Relaxed crystal structures

AuSn2P (R-3m), relaxed in r2SCAN+rVV10:
{"group": "R-3m", "cell": {"a": 3.821, "c": 20.689}, "sites": [["Au", "3a", 0, 0, 0], ["Sn", "6c", 0, 0, 0.2467], ["P", "3b", 0, 0, 0.5]]}

NaSrSn2P2 (P4mm), relaxed in r2SCAN+rVV10:
{"group": "P4mm", "cell": {"a": 4.273, "c": 9.032}, "sites": [["Sn", "1a", 0, 0, 0.076], ["P", "1a", 0, 0, 0.3449], ["Sr", "1b", 0.5, 0.5, 0.3714], ["Sn", "1b", 0.5, 0.5, 0.9643], ["P", "1b", 0.5, 0.5, 0.7023], ["Na", "1a", 0, 0, 0.6856]]}

CsSn5 (P6/mmm), relaxed in r2SCAN+rVV10:
{"group": "P6/mmm", "cell": {"a": 5.314, "c": 8.096}, "sites": [["Cs", "1a", 0, 0, 0], ["Sn", "1b", 0, 0, 0.5], ["Sn", "4h", "1/3", "2/3", 0.3177]]}

BaTlSn4 (P6/mmm), relaxed in r2SCAN+rVV10:
{"group": "P6/mmm", "cell": {"a": 5.406, "c": 7.156}, "sites": [["Ba", "1a", 0, 0, 0], ["Tl", "1b", 0, 0, 0.5], ["Sn", "4h", "1/3", "2/3", 0.2917]]}

CsPb3Sn2 (P-3m1), relaxed in r2SCAN+rVV10:
{"group": "P-3m1", "cell": {"a": 5.444, "c": 8.242}, "sites": [["Cs", "1a", 0, 0, 0], ["Pb", "1b", 0, 0, 0.5], ["Sn", "2d", "1/3", "2/3", 0.3514], ["Pb", "2d", "1/3", "2/3", 0.7191]]}

RaInSn4 (P6/mmm), relaxed in r2SCAN+rVV10:
{"group": "P6/mmm", "cell": {"a": 5.36, "c": 7.467}, "sites": [["Ra", "1a", 0, 0, 0], ["In", "1b", 0, 0, 0.5], ["Sn", "4h", "1/3", "2/3", 0.3014]]}

Ba2TlSn4Bi (R-3m), relaxed in r2SCAN+rVV10:
{"group": "R-3m", "cell": {"a": 5.359, "c": 32.319}, "sites": [["Tl", "3a", 0, 0, 0], ["Bi", "3b", 0, 0, 0.5], ["Ba", "6c", 0, 0, 0.1139], ["Sn", "6c", 0, 0, 0.2887], ["Sn", "6c", 0, 0, 0.3827]]}

Na3RhSn4 (P4/mmm), relaxed in r2SCAN+rVV10:
{"group": "P4/mmm", "cell": {"a": 4.534, "c": 8.676}, "sites": [["Na", "1a", 0, 0, 0], ["Na", "1c", 0.5, 0.5, 0], ["Rh", "1b", 0, 0, 0.5], ["Na", "1d", 0.5, 0.5, 0.5], ["Sn", "4i", 0, 0.5, 0.2874]]}

Na2LiRhSn4 (P4/mmm), relaxed in r2SCAN+rVV10:
{"group": "P4/mmm", "cell": {"a": 4.456, "c": 8.544}, "sites": [["Na", "1a", 0, 0, 0], ["Na", "1c", 0.5, 0.5, 0], ["Rh", "1b", 0, 0, 0.5], ["Li", "1d", 0.5, 0.5, 0.5], ["Sn", "4i", 0, 0.5, 0.2944]]}

CsSn5 (P6/mmm), relaxed in PBEsol:
{"group": "P6/mmm", "cell": {"a": 5.291, "c": 8.026}, "sites": [["Cs", "1a", 0, 0, 0], ["Sn", "1b", 0, 0, 0.5], ["Sn", "4h", "1/3", "2/3", 0.3161]]}

CsPbSn4 (P6/mmm), relaxed in r2SCAN+rVV10:
{"group": "P6/mmm", "cell": {"a": 5.386, "c": 8.082}, "sites": [["Cs", "1a", 0, 0, 0], ["Pb", "1b", 0, 0, 0.5], ["Sn", "4h", "1/3", "2/3", 0.3166]]}
